Relaxed structures from a DFT study of randomly placed interstitial O atoms in Ni2Si (Pnma); 12.0 per 100 lattice sites

They can include metastable forms, forms that only their symmetry keeps from distorting, and reference structures, such as a clean host or a free molecule. Many lattices were held, and may come from another functional. Learned potentials proposed many of the starting structures, and made any amorphous part.

A periodic cell (128 Ni, 23 O and 64 Si atoms), relaxed in PBEsol with the lattice free:
215
Lattice="-10.4602 -3.804 -7.4426 -10.4035 3.5635 7.4932 0.1583 10.8587 -7.3673" pbc="T T T"
Ni -9.94 6.093 -12.976
Si -8.691 8.104 -11.997
Ni -10.87 8.107 -11.704
Ni -11.446 4.353 -11.541
O -12.72 7.309 -11.335
O -7.946 6.827 -11.043
Ni -9.825 2.534 -10.52
Ni -9.79 6.07 -10.525
Si -11.991 6.155 -10.211
Si -6.541 6.233 -10.242
Ni -13.404 4.369 -9.62
Ni -8.373 4.309 -9.347
Ni -13.559 7.834 -9.307
Ni -8.171 8.119 -9.281
Ni -16.076 7.779 -9.175
Ni -10.839 7.954 -9.241
Ni -5.606 8.089 -9.204
Ni -10.875 0.851 -9.098
Ni -10.926 4.386 -9.084
Si -14.414 9.769 -8.381
Si -9.383 6.136 -8.272
Si -9.4 2.439 -8.242
Si -14.673 6.115 -8.221
Si -8.88 9.984 -8.237
Si -4.14 9.802 -8.105
Ni -12.387 2.46 -7.984
Ni -12.384 6.056 -7.972
Ni -7.173 6.172 -8.041
Ni -12.245 9.538 -8.032
Ni -1.825 9.945 -7.966
Ni -7.143 2.632 -7.926
Ni -17.485 9.947 -7.889
Ni -6.588 9.864 -7.826
O -10.626 -0.562 -7.554
O -10.472 10.395 -7.617
O -5.342 6.794 -7.508
O -10.18 -3.374 -7.333
O -4.948 3.91 -7.266
O -10.087 7.465 -7.29
O -15.387 8.855 -7.244
O -10.099 3.569 -7.116
Ni -13.987 4.243 -7.002
Ni -13.644 0.562 -6.82
Ni -8.4 0.835 -6.773
Ni -8.429 4.532 -6.804
Ni -19.152 7.941 -6.78
Ni -8.279 8.208 -6.805
Ni -13.72 7.815 -6.738
Ni -3.108 8.034 -6.746
Si -11.718 -2.983 -6.566
Si -11.406 0.766 -6.587
Si -6.151 0.914 -6.557
Si -16.642 4.231 -6.595
Si -11.66 4.236 -6.633
Si -16.781 7.943 -6.589
Si -6.084 8.046 -6.451
Si -11.547 7.808 -6.42
Si -6.321 4.386 -6.328
Ni -15.375 6.125 -5.939
Ni -4.693 9.756 -5.801
Ni -9.828 -0.907 -5.636
Ni -9.938 2.341 -5.587
Ni -9.847 6.187 -5.595
Ni -15.012 9.938 -5.577
Ni -12.507 -1.138 -5.526
Ni -4.812 2.459 -5.494
Ni -15.234 2.646 -5.528
Ni -17.921 5.922 -5.505
Ni -12.593 5.912 -5.543
Ni -4.684 6.291 -5.54
Ni -17.7 9.71 -5.46
Ni -2.066 9.847 -5.523
Ni -9.702 9.893 -5.521
Ni -12.567 2.395 -5.418
Ni -7.261 6.355 -5.433
Ni -12.371 9.633 -5.422
Ni -7.172 9.865 -5.387
Ni -7.354 -1.033 -5.25
Ni -7.369 2.667 -5.16
Ni -2.181 6.303 -5.169
Si -14.164 4.414 -4.67
Si -13.955 11.694 -4.667
Si -8.833 4.387 -4.579
Si -3.75 11.634 -4.614
Si -8.68 11.741 -4.61
Si -14.16 0.747 -4.503
Si -8.658 0.783 -4.444
Si -3.468 4.463 -4.447
Si -19.459 7.871 -4.359
Si -13.891 8.123 -4.426
Si -8.626 8.109 -4.415
Si -3.573 8.14 -4.449
Ni -11.032 0.729 -4.259
Ni -11.035 4.356 -4.335
Ni -16.117 8.078 -4.302
Ni -5.91 11.645 -4.257
Ni -16.465 0.692 -4.193
Ni -5.704 4.407 -4.196
Ni -10.901 8.059 -4.249
Ni -16.093 11.67 -4.167
Ni -10.839 11.763 -4.175
Ni -16.3 4.485 -4.14
Ni -6.051 8.042 -4.059
Ni -6.153 0.808 -4.032
O -17.864 7.203 -3.976
O -17.995 3.503 -3.828
O -13.031 6.726 -3.74
O -13.317 -0.543 -3.618
O -12.686 11.154 -3.589
O -7.912 5.388 -3.489
O -13.263 3.615 -3.403
Ni -15.116 -1.35 -3.247
Ni -9.429 -0.99 -3.181
Ni -9.326 2.614 -3.22
Ni -4.309 6.278 -3.161
O -8.099 10.81 -3.245
Ni -4.638 -0.947 -3.054
Ni -4.265 2.612 -3.132
Ni -9.67 6.272 -3.063
Ni -14.772 9.824 -3.059
Ni -4.514 9.835 -3.147
Ni -14.937 2.501 -3.032
Si -11.824 2.54 -3.032
Ni -14.913 6.182 -3.036
Si -6.918 -1.095 -2.914
Si -11.759 -0.995 -2.882
Si -1.682 2.569 -2.926
Si -11.984 9.67 -2.878
Ni -9.776 9.82 -2.924
Si -6.696 2.682 -2.84
Si -6.565 6.254 -2.766
Si -1.636 6.313 -2.836
Si -6.711 9.846 -2.787
Si -17.1 2.496 -2.713
Si -17.121 6.173 -2.717
Si -11.821 6.159 -2.62
Ni -18.591 0.795 -2.172
Ni -7.994 0.845 -2.067
Ni -2.926 4.454 -2.101
Ni -8.047 8.088 -2.063
Ni -3.087 0.809 -1.96
Ni -13.301 0.934 -1.962
Ni -10.651 0.915 -1.879
Ni -10.739 4.195 -1.857
Ni -18.623 4.498 -1.92
Ni -13.436 8.16 -1.853
Ni -15.972 0.52 -1.785
Ni -8.159 4.27 -1.78
Ni -5.566 4.368 -1.763
Ni -13.386 11.834 -1.8
Ni -13.265 4.552 -1.696
Ni -10.831 7.943 -1.675
Ni -16.128 7.986 -1.714
Ni -8.031 11.934 -1.672
Ni -5.497 0.875 -1.523
Ni -15.864 4.406 -1.38
Ni -5.471 8.029 -1.434
Ni -10.543 11.775 -1.325
Si -19.571 2.614 -0.944
Si -4.081 6.289 -0.939
Si -9.266 2.554 -0.761
Si -4.228 2.676 -0.766
Si -14.561 6.238 -0.762
Si -9.24 6.243 -0.828
Si -14.268 9.985 -0.843
Si -9.227 13.625 -0.788
Si -14.313 2.579 -0.706
Si -9.143 9.919 -0.742
Ni -1.993 2.509 -0.595
Ni -7.05 6.21 -0.558
Ni -11.953 2.53 -0.525
Ni -17.436 2.732 -0.463
Ni -12.088 9.988 -0.529
Ni -6.773 2.659 -0.375
Ni -6.877 9.897 -0.442
Ni -12.375 6.42 -0.336
O -15.729 1.691 -0.073
O -10.559 5.42 -0.023
O -4.911 5.314 0.235
O -10.353 8.979 0.174
Ni -13.561 0.527 0.455
Ni -3.57 0.813 0.511
Ni -8.308 0.852 0.542
Ni -18.819 0.971 0.604
Ni -8.452 4.351 0.647
Ni -13.892 4.455 0.647
Ni -8.453 7.942 0.566
Ni -13.592 8.305 0.705
Si -6.066 0.825 0.823
Si -11.367 0.686 0.884
Si -11.589 4.368 0.902
Si -11.236 11.782 0.908
Si -16.682 0.702 0.998
Si -6.254 4.426 0.957
Si -11.477 8.025 1.143
Ni -10.077 2.571 1.426
Ni -4.871 2.693 1.594
Ni -12.716 2.4 1.731
Ni -15.214 2.806 1.938
Ni -7.328 6.161 1.931
Ni -9.954 6.406 1.886
Ni -10.028 10.041 1.98
Ni -7.494 2.642 2.271
Ni -12.686 6.139 2.278
Si -8.715 4.567 2.969
Si -8.968 8.16 2.968
Si -14.08 4.321 3.148
Ni -10.954 4.47 3.098
O -12.604 3.331 3.431
Ni -11.317 8.034 3.398
Ni -9.436 2.716 4.176
Ni -9.791 6.323 4.376
Si -6.869 2.661 4.559
Si -11.687 2.606 4.733
Ni -10.868 4.481 5.65

A periodic cell (128 Ni, 23 O and 64 Si atoms), relaxed in PBEsol with the lattice free:
215
Lattice="5.1184 -10.8676 -0.0003 10.4736 7.3481 -0.0653 -0.0705 -0.0309 14.9037" pbc="T T T"
O 10.589 -3.365 0.043
O 5.114 3.268 0.01
O 5.334 0.283 0.112
O 10.761 5.505 0.124
Ni 7.211 1.115 0.301
Ni 1.661 0.87 0.421
Ni 7.035 -2.553 0.538
Ni 7.248 4.622 0.45
Ni 6.958 -6.33 0.57
Ni 1.956 -2.848 0.591
Ni 12.358 -2.496 0.558
Ni 12.391 0.96 0.589
Si 14.641 -2.641 0.738
Si 4.23 -6.289 0.808
Si 9.265 -6.309 0.787
Si 9.242 -2.576 0.845
Si 9.411 4.638 0.825
Si 9.385 1.021 0.862
Si 4.106 -2.619 0.991
Si 3.872 0.839 0.996
Ni 10.778 2.778 1.418
Ni 5.501 -8.143 1.51
Ni 10.794 -4.709 1.707
Ni 10.793 -0.925 1.741
Ni 5.709 -4.59 1.839
Ni 13.508 -4.409 1.843
Ni 8.235 -4.341 1.847
Ni 0.446 -0.716 1.827
Ni 8.13 -0.621 1.79
Ni 3.155 -4.557 1.911
Ni 5.567 -0.964 1.851
Ni 5.639 2.474 1.876
Ni 8.224 2.696 1.913
Ni 13.483 -0.922 1.977
Ni 8.033 -8.112 2.15
Ni 2.939 -0.996 2.234
Si 6.641 4.387 2.608
Si 11.579 0.967 2.702
Si 1.53 -2.788 2.828
Si 6.681 -6.345 2.876
Si 6.691 -2.715 2.88
Si 12.038 -2.529 2.898
Si 1.7 0.94 2.892
Si 6.772 0.897 2.998
Ni 9.659 -6.491 3.146
Ni 4.479 -6.307 3.14
Ni 9.844 -2.834 3.105
Ni 15.022 -2.494 3.07
Ni 9.834 4.701 3.054
Ni 4.244 0.877 3.245
Ni 4.498 -2.738 3.262
Ni 9.336 0.929 3.286
O 8.117 -1.837 3.387
O 8.053 -5.416 3.5
O 12.995 0.517 3.627
O 7.916 4.184 3.745
O 2.326 -4.06 3.767
O 12.751 -3.911 3.792
Ni 6.051 -8.117 4.174
Ni 1.042 -0.94 4.17
Ni 10.877 2.693 4.169
Ni 5.8 -0.884 4.335
Ni 10.987 -0.796 4.259
Ni 11.004 -4.643 4.401
Ni 5.838 -4.504 4.37
Si 14.33 -4.34 4.423
Si 14.042 -0.841 4.409
Ni 5.881 2.679 4.35
Si 8.707 2.77 4.509
Si 8.709 -8.118 4.558
Si 3.541 -1.002 4.552
Si 8.86 -4.479 4.721
Si 8.773 -0.848 4.676
Si 3.681 -4.49 4.781
Ni 2.278 0.921 5.265
Ni 7.396 0.882 5.253
Ni 7.33 -2.854 5.448
Ni 12.578 -2.45 5.431
Ni 4.839 -9.975 5.532
Ni 7.267 -6.426 5.504
Ni 12.448 1.055 5.47
Ni 4.618 -6.455 5.591
Ni 2.07 -2.639 5.553
Ni 9.965 -2.518 5.6
Ni 7.36 4.695 5.642
Ni 9.951 4.674 5.574
Ni 4.743 0.938 5.656
Ni 9.933 -6.365 5.889
Ni 9.961 0.965 5.917
Ni 4.754 -2.725 5.98
Si 11.34 2.804 6.42
Si 6.409 -8.242 6.501
Si 6.403 -0.972 6.468
Si 6.094 -4.549 6.636
Si 11.309 -0.861 6.618
Si 0.949 -0.837 6.622
Si 11.595 -4.376 6.698
Si 6.064 2.647 6.673
Ni 8.336 2.712 6.705
Ni 14.038 -4.274 6.758
Ni 3.25 -0.864 6.822
Ni 13.554 -0.615 6.84
Ni 8.294 -4.685 6.902
Ni 3.061 -4.466 6.947
Ni 8.698 -8.22 6.966
Ni 8.62 -0.917 7.023
O 10.013 -3.689 7.212
O 4.879 -8.716 7.263
O 5.192 -5.817 7.495
O 5.455 -0.032 7.587
O 10.703 3.841 7.675
Ni 6.853 -2.757 7.927
Ni 1.955 0.904 7.94
Ni 11.951 1.027 7.896
Ni 6.694 4.504 7.926
Si 9.096 4.551 7.891
Ni 7.111 -6.551 8.018
Ni 12.353 -2.576 7.954
Ni 1.914 -2.494 8.038
Ni 7.159 0.914 7.989
Si 9.416 1.003 8.183
Si 9.376 -6.35 8.259
Si 4.177 -2.701 8.265
Si 14.547 -2.544 8.259
Si 4.164 0.895 8.334
Si 3.729 -6.289 8.388
Si 9.131 -2.691 8.37
Ni 10.596 -0.892 8.888
Ni 0.357 -0.734 8.968
Ni 13.359 -4.65 9.067
Ni 5.57 2.649 9.083
Ni 8.195 2.701 9.142
Ni 5.582 -4.47 9.227
Ni 10.841 -4.455 9.191
Ni 5.703 -8.217 9.261
Ni 8.18 -4.598 9.34
Ni 5.526 -1.058 9.296
Ni 10.755 2.672 9.261
Ni 8.223 -8.255 9.434
Ni 2.969 -4.327 9.416
Ni 3.046 -0.786 9.39
Ni 13.205 -0.796 9.556
Ni 8.043 -0.934 9.669
Si 6.508 -6.381 10.187
Si 1.438 -2.731 10.223
Si 11.912 -2.619 10.211
Si 6.674 4.606 10.248
Si 6.736 -2.741 10.287
Si 11.748 0.947 10.263
Si 6.731 0.991 10.344
Si 1.636 0.961 10.376
Ni 9.761 4.799 10.388
Ni 9.725 -2.647 10.543
Ni 14.915 -2.463 10.506
Ni 4.355 -6.483 10.584
Ni 9.642 -6.183 10.598
Ni 9.411 0.965 10.584
Ni 4.518 -2.791 10.695
Ni 4.355 0.898 10.668
O 13.286 -3.578 10.767
O 8.129 3.791 10.757
O 2.64 -5.521 11.119
O 7.834 -6.862 11.177
O 7.528 -3.984 11.288
O 2.314 -1.718 11.322
Ni 6.069 -0.909 11.643
Ni 11.3 -0.833 11.58
Ni 11.023 2.894 11.631
Ni 11.141 -4.428 11.719
Ni 0.572 -0.757 11.698
Ni 5.803 2.783 11.693
Ni 5.724 -4.714 11.812
Ni 5.687 -8.172 11.876
Si 8.796 -0.905 11.862
Si 3.712 -0.859 11.995
Si 13.885 -0.865 11.956
Si 8.801 2.779 12.021
Si 8.725 -8.167 12.055
Si 3.579 -4.449 12.137
Si 8.99 -4.387 12.142
Si 14.008 -4.439 12.086
Ni 7.437 0.989 12.585
Ni 2.227 0.942 12.664
Ni 12.517 -2.565 12.926
Ni 12.552 0.87 12.942
Ni 10.021 1.063 12.921
Ni 7.35 4.655 12.855
Ni 7.214 -6.454 13.047
Ni 2.056 -2.901 13
Ni 7.289 -2.702 12.962
Ni 9.935 -2.498 13.023
Ni 9.91 4.59 12.991
Ni 4.704 -2.496 13.13
Ni 4.784 0.938 13.092
Ni 9.856 -6.207 13.16
Ni 4.691 -10.007 13.375
Ni 4.686 -6.346 13.367
Si 1.014 -0.876 13.905
Si 6.455 2.792 13.872
Si 11.334 -4.597 14.007
Si 6.21 -0.869 13.963
Si 11.589 -0.819 14.014
Si 11.327 2.733 14.023
Si 6.037 -8.175 14.128
Si 6.176 -4.649 14.056
Ni 8.4 -0.917 14.2
Ni 3.132 -4.67 14.341
Ni 8.365 -4.562 14.333
Ni 13.542 -4.378 14.269
Ni 3.177 -0.947 14.345
Ni 8.295 -8.332 14.385
Ni 13.908 -0.809 14.393
Ni 8.792 2.838 14.353
O 10.124 -0.022 14.572
O 5.105 -3.551 14.865

A periodic cell (128 Ni, 23 O and 64 Si atoms), relaxed in PBEsol with the lattice free:
215
Lattice="-10.3728 -7.2664 -0.0397 -10.4054 7.3071 0.01 -0.0216 -0.0474 -14.9159" pbc="T T T"
O -15.34 1.475 -14.813
Ni -19.215 0.978 -14.462
Ni -8.42 -2.648 -14.385
Ni -13.56 0.684 -14.426
Ni -13.978 4.491 -14.426
Ni -13.58 -2.764 -14.288
Ni -8.455 0.918 -14.326
Ni -8.452 4.571 -14.282
Ni -3.301 0.878 -14.22
Si -11.373 -6.433 -14.125
Si -6.152 -2.838 -14.134
Si -16.869 0.982 -14.092
Si -16.56 -2.719 -14.048
Si -11.408 0.817 -13.972
Si -11.664 4.463 -13.987
Si -11.426 -2.702 -13.896
Si -6.319 0.847 -13.91
Ni -10.043 -0.933 -13.427
Ni -4.951 -0.932 -13.409
Ni -9.967 -4.557 -13.119
Ni -7.402 -4.504 -13.095
Ni -15.036 -1.007 -13.127
Ni -15.213 2.732 -13.107
Ni -9.987 2.881 -13.139
Ni -4.723 2.894 -13.139
Ni -9.917 6.426 -13.14
Ni -2.259 -1.07 -13.006
Ni -17.667 -0.869 -13.044
Ni -12.631 2.522 -13.025
Ni -7.305 2.843 -12.894
Ni -12.595 -4.569 -12.73
Ni -7.541 -0.888 -12.677
Ni -12.595 -0.918 -12.619
Si -9.014 -6.339 -12.174
Si -8.976 0.913 -12.15
Si -14.287 4.489 -12.122
Si -13.923 -2.76 -11.971
Si -8.802 -2.817 -12.047
Si -13.979 0.915 -12.008
Si -3.642 0.957 -12.049
Si -8.812 4.57 -12.018
Ni -11.18 -6.378 -11.81
Ni -16.201 0.744 -11.829
Ni -5.806 0.902 -11.755
Ni -6.259 -2.836 -11.73
Ni -11.155 -2.75 -11.69
Ni -11.201 0.967 -11.697
Ni -11.038 4.761 -11.732
Ni -16.206 -2.785 -11.643
O -12.778 3.821 -11.378
O -18 1.469 -11.328
O -18.296 -1.382 -11.141
O -2.842 -0.258 -11.081
O -8.001 1.882 -11.057
Ni -9.491 -0.931 -10.862
Ni -4.655 -1.16 -10.796
Ni -9.731 -4.549 -10.656
Ni -14.659 -0.934 -10.708
Ni -15.008 2.703 -10.64
Ni -4.291 2.664 -10.616
Ni -9.758 2.849 -10.606
Ni -9.74 6.546 -10.538
Si -12.039 -4.589 -10.419
Si -11.854 -0.934 -10.401
Si -6.887 -0.929 -10.439
Si -6.823 -4.609 -10.319
Si -11.938 2.707 -10.315
Si -6.589 2.733 -10.304
Si -16.855 -1.004 -10.193
Si -1.485 -0.967 -10.211
Ni -8.206 -2.83 -9.724
Ni -13.257 -2.747 -9.693
Ni -13.326 0.937 -9.723
Ni -8.109 4.437 -9.482
Ni -8.205 0.832 -9.379
Ni -13.589 4.561 -9.444
Ni -10.87 -6.213 -9.321
Ni -10.799 -2.845 -9.263
Ni -5.739 -2.812 -9.281
Ni -10.748 0.729 -9.312
Ni -5.614 0.696 -9.31
Ni -18.672 0.916 -9.335
Ni -16.027 0.941 -9.295
Ni -3.014 0.997 -9.305
Ni -10.732 4.528 -8.957
Ni -15.856 -2.759 -8.937
Si -9.234 -0.987 -8.58
Si -14.457 -0.98 -8.468
Si -4.205 -0.956 -8.512
Si -9.302 2.787 -8.354
Si -9.33 -4.602 -8.309
Si -14.696 2.781 -8.309
Si -4.013 2.755 -8.299
Si -9.331 6.358 -8.283
Ni -7.07 -0.974 -8.098
Ni -12.316 -0.849 -8.128
Ni -12.379 2.771 -8.149
Ni -6.811 -4.63 -7.99
Ni -2.031 -1.058 -8.043
Ni -17.507 -0.973 -7.999
Ni -7.118 2.709 -8.037
Ni -12.093 -4.537 -7.912
O -0.306 -0.085 -7.614
O -10.32 1.638 -7.507
O -5.212 1.691 -7.528
O -10.171 -1.787 -7.359
O -15.384 0.022 -7.385
Ni -8.436 -2.879 -7.084
O -4.853 -1.795 -7.122
Ni -13.824 -2.723 -7.039
Ni -13.697 1.064 -7.013
Ni -8.706 4.543 -6.97
Ni -8.475 0.794 -6.902
Ni -18.802 0.957 -6.899
Ni -3.262 0.861 -6.808
Ni -13.653 4.378 -6.842
Si -6.231 -2.795 -6.676
Si -16.679 -2.735 -6.659
Si -11.535 -2.744 -6.687
Si -11.365 4.484 -6.657
Si -16.646 0.93 -6.56
Si -11.48 -6.304 -6.521
Si -6.321 0.84 -6.487
Si -11.536 0.902 -6.548
Ni -10.038 -4.579 -6.025
Ni -15.256 2.734 -5.901
Ni -15.148 -1.059 -5.655
Ni -12.63 -0.833 -5.717
Ni -9.921 2.835 -5.663
Ni -4.792 2.909 -5.676
Ni -9.969 6.328 -5.712
Ni -7.393 -1.126 -5.609
Ni -10.031 -0.787 -5.645
Ni -7.363 2.687 -5.556
Ni -7.369 -4.443 -5.533
Ni -2.169 -1.145 -5.533
Ni -4.81 -0.668 -5.541
Ni -12.487 2.678 -5.547
Ni -12.649 -4.549 -5.259
Ni -17.799 -0.901 -5.327
Si -3.864 -2.684 -4.659
Si -19.258 0.853 -4.734
Si -14.077 -2.725 -4.597
Si -8.759 -2.722 -4.575
Si -13.95 0.884 -4.589
Si -9.029 0.893 -4.611
Si -8.843 4.613 -4.632
Ni -10.999 -2.824 -4.47
Si -3.643 0.97 -4.503
Ni -16.204 0.848 -4.39
Ni -10.989 -6.293 -4.304
Ni -16.306 -2.67 -4.259
Ni -11.045 4.587 -4.286
Ni -6.145 -2.746 -4.193
Ni -11.413 0.889 -4.219
Ni -5.845 1.137 -4.217
O -12.668 -1.859 -4.055
O -2.334 -0.016 -3.863
O -7.586 0.111 -3.948
O -8.016 -5.353 -3.709
O -7.925 3.545 -3.585
O -13.327 3.664 -3.549
Ni -9.782 -4.471 -3.171
Ni -9.74 -0.962 -3.213
Ni -15.001 2.643 -3.247
Ni -9.737 2.554 -3.205
Ni -4.22 2.775 -3.172
Ni -9.529 6.382 -3.212
Ni -4.598 -1.015 -3.132
Ni -14.893 -0.889 -3.12
Si -17.219 -0.844 -2.996
Si -12.024 -4.551 -2.908
Si -11.965 2.71 -2.923
Si -6.744 -4.51 -2.847
Si -6.796 -0.962 -2.786
Si -1.385 -0.964 -2.769
Si -11.991 -0.902 -2.76
Si -6.575 2.746 -2.764
Ni -13.361 0.921 -2.265
Ni -8.154 -2.691 -2.187
Ni -18.691 0.86 -1.966
Ni -13.375 -2.777 -1.91
Ni -10.829 -2.617 -1.858
Ni -16.169 0.936 -1.882
Ni -8.228 0.981 -1.898
Ni -10.801 4.348 -1.873
Ni -13.388 4.821 -1.917
Ni -8.205 4.765 -1.869
Ni -15.951 -2.796 -1.777
Ni -10.768 0.738 -1.811
Ni -5.648 0.75 -1.813
Ni -3.127 1.023 -1.849
Ni -10.768 -6.365 -1.581
Ni -5.529 -2.81 -1.479
Si -9.33 -4.52 -0.987
Si -14.202 -0.911 -0.952
Si -14.565 2.72 -0.969
Si -9.269 2.829 -0.911
Si -9.29 -0.889 -0.811
Si -4.264 -0.855 -0.777
Si -9.372 6.411 -0.789
Si -4.124 2.855 -0.746
Ni -7.185 -4.508 -0.637
Ni -17.515 -0.692 -0.562
Ni -2.005 -0.745 -0.551
Ni -12.405 2.8 -0.622
Ni -12.295 -4.638 -0.506
Ni -7.105 2.892 -0.521
Ni -11.947 -0.956 -0.386
Ni -6.888 -0.883 -0.417
O -15.7 -1.44 -0.178
O -10.589 1.938 -0.177
O -10.755 5.458 -0.24
O -10.574 -3.691 -0.111
O -5.41 1.841 -0.147

A periodic cell (128 Ni and 64 Si atoms), relaxed in PBEsol with the lattice free:
192
Lattice="-9.8329 -3.703 -7.0025 -9.8354 3.7043 7.0052 0.0003 11.109 -7.003" pbc="T T T"
Ni -9.617 6.48 -12.549
Si -8.399 8.332 -11.294
Ni -10.677 4.629 -10.93
Ni -10.677 8.332 -10.93
Ni -8.989 2.777 -10.078
Ni -8.989 6.48 -10.078
Si -11.268 2.777 -9.715
Si -11.268 6.481 -9.715
Si -6.351 6.48 -9.715
Ni -12.507 4.629 -9.047
Ni -7.59 4.628 -9.048
Ni -12.507 8.332 -9.047
Ni -7.59 8.332 -9.047
Ni -10.048 0.926 -8.459
Ni -10.048 4.629 -8.459
Ni -14.966 8.332 -8.457
Ni -10.048 8.332 -8.459
Ni -5.132 8.332 -8.459
Si -8.81 2.778 -7.791
Si -13.727 6.481 -7.79
Si -8.81 6.481 -7.791
Si -13.727 10.184 -7.79
Si -8.81 10.184 -7.791
Si -3.893 10.184 -7.791
Ni -11.447 2.777 -7.428
Ni -6.53 2.777 -7.428
Ni -11.448 6.481 -7.428
Ni -6.53 6.48 -7.428
Ni -16.365 10.184 -7.427
Ni -11.447 10.184 -7.428
Ni -6.531 10.183 -7.428
Ni -1.613 10.183 -7.429
Ni -13.135 0.927 -6.576
Ni -8.218 0.926 -6.576
Ni -13.135 4.63 -6.576
Ni -8.219 4.63 -6.577
Ni -18.053 8.333 -6.575
Ni -13.135 8.333 -6.575
Ni -8.219 8.333 -6.576
Ni -3.301 8.332 -6.577
Si -10.858 -2.778 -6.212
Si -10.858 0.926 -6.212
Si -5.941 0.925 -6.213
Si -15.776 4.629 -6.211
Si -10.859 4.629 -6.213
Si -5.942 4.629 -6.212
Si -15.776 8.332 -6.211
Si -10.858 8.332 -6.212
Si -5.942 8.332 -6.212
Si -1.024 8.331 -6.214
Ni -9.618 -0.926 -5.546
Ni -14.535 2.778 -5.546
Ni -9.618 2.778 -5.546
Ni -4.701 2.777 -5.547
Ni -14.535 6.481 -5.545
Ni -9.618 6.481 -5.546
Ni -4.701 6.481 -5.546
Ni -14.535 10.184 -5.545
Ni -9.618 10.184 -5.546
Ni -4.701 10.184 -5.546
Ni -12.076 -0.925 -4.957
Ni -7.159 -0.926 -4.957
Ni -12.076 2.778 -4.957
Ni -7.159 2.778 -4.957
Ni -16.994 6.481 -4.955
Ni -12.076 6.481 -4.957
Ni -7.159 6.481 -4.956
Ni -2.242 6.48 -4.958
Ni -16.994 10.184 -4.955
Ni -12.077 10.184 -4.956
Ni -7.16 10.184 -4.956
Ni -2.243 10.184 -4.958
Si -13.317 0.927 -4.29
Si -8.4 0.926 -4.29
Si -13.317 4.63 -4.29
Si -8.4 4.63 -4.29
Si -3.483 4.629 -4.291
Si -18.234 8.333 -4.288
Si -13.318 8.333 -4.289
Si -8.4 8.333 -4.29
Si -3.483 8.332 -4.291
Si -13.318 12.036 -4.289
Si -8.401 12.036 -4.29
Si -3.483 12.036 -4.291
Ni -15.594 0.926 -3.925
Ni -10.677 0.926 -3.926
Ni -5.76 0.926 -3.926
Ni -15.594 4.63 -3.925
Ni -10.677 4.63 -3.926
Ni -5.76 4.629 -3.926
Ni -15.595 8.333 -3.925
Ni -10.678 8.333 -3.926
Ni -5.76 8.332 -3.926
Ni -15.595 12.036 -3.924
Ni -10.678 12.036 -3.926
Ni -5.761 12.036 -3.926
Ni -13.907 -0.925 -3.074
Ni -8.99 -0.925 -3.074
Ni -4.073 -0.926 -3.075
Ni -13.907 2.778 -3.074
Ni -8.99 2.778 -3.074
Ni -4.073 2.777 -3.075
Ni -13.907 6.481 -3.073
Ni -8.991 6.481 -3.074
Ni -4.073 6.481 -3.074
Ni -13.908 10.185 -3.073
Ni -8.991 10.184 -3.074
Ni -4.073 10.184 -3.074
Si -16.186 -0.925 -2.71
Si -11.268 -0.926 -2.711
Si -6.352 -0.926 -2.711
Si -16.186 2.778 -2.71
Si -11.269 2.778 -2.711
Si -6.352 2.778 -2.711
Si -1.435 2.777 -2.713
Si -16.186 6.481 -2.71
Si -11.269 6.481 -2.711
Si -6.351 6.481 -2.711
Si -11.269 10.184 -2.711
Si -6.352 10.184 -2.711
Ni -17.425 0.926 -2.043
Ni -12.508 0.926 -2.044
Ni -7.59 0.926 -2.044
Ni -2.674 0.925 -2.045
Ni -17.425 4.63 -2.042
Ni -12.508 4.629 -2.044
Ni -7.591 4.63 -2.044
Ni -2.674 4.629 -2.045
Ni -12.508 8.333 -2.044
Ni -7.591 8.332 -2.044
Ni -12.508 12.036 -2.043
Ni -7.591 12.035 -2.044
Ni -14.966 0.927 -1.454
Ni -10.049 0.926 -1.455
Ni -5.132 0.926 -1.455
Ni -14.966 4.63 -1.454
Ni -10.05 4.63 -1.455
Ni -5.132 4.629 -1.455
Ni -14.967 8.333 -1.453
Ni -10.05 8.333 -1.455
Ni -5.133 8.332 -1.455
Ni -10.05 12.036 -1.455
Si -18.645 2.779 -0.786
Si -13.727 2.778 -0.787
Si -8.811 2.779 -0.787
Si -3.893 2.778 -0.788
Si -13.728 6.482 -0.787
Si -8.811 6.481 -0.787
Si -3.893 6.481 -0.788
Si -13.729 10.185 -0.786
Si -8.811 10.185 -0.787
Si -8.811 13.888 -0.787
Ni -16.366 2.778 -0.424
Ni -11.448 2.778 -0.425
Ni -6.532 2.778 -0.425
Ni -1.614 2.777 -0.426
Ni -11.448 6.481 -0.425
Ni -6.531 6.481 -0.425
Ni -11.449 10.184 -0.425
Ni -6.532 10.184 -0.424
Ni -18.054 0.927 0.428
Ni -13.136 0.927 0.427
Ni -8.22 0.927 0.427
Ni -3.302 0.927 0.426
Ni -13.137 4.63 0.428
Ni -8.219 4.63 0.428
Ni -13.137 8.333 0.428
Ni -8.22 8.333 0.427
Si -15.777 0.926 0.792
Si -10.859 0.926 0.791
Si -5.943 0.926 0.791
Si -10.86 4.629 0.791
Si -5.943 4.629 0.791
Si -10.86 8.333 0.791
Ni -14.536 2.778 1.458
Ni -9.619 2.778 1.458
Ni -4.701 2.778 1.457
Ni -9.619 6.481 1.458
Ni -9.619 10.184 1.458
Ni -12.077 2.778 2.047
Ni -7.16 2.778 2.047
Ni -12.078 6.482 2.047
Ni -7.161 6.481 2.047
Si -13.318 4.63 2.714
Si -8.401 4.63 2.714
Si -8.401 8.333 2.714
Ni -10.679 4.63 3.078
Ni -10.679 8.333 3.078
Ni -8.991 2.778 3.93
Ni -8.991 6.481 3.93
Si -11.27 2.778 4.292
Ni -10.05 4.63 5.549
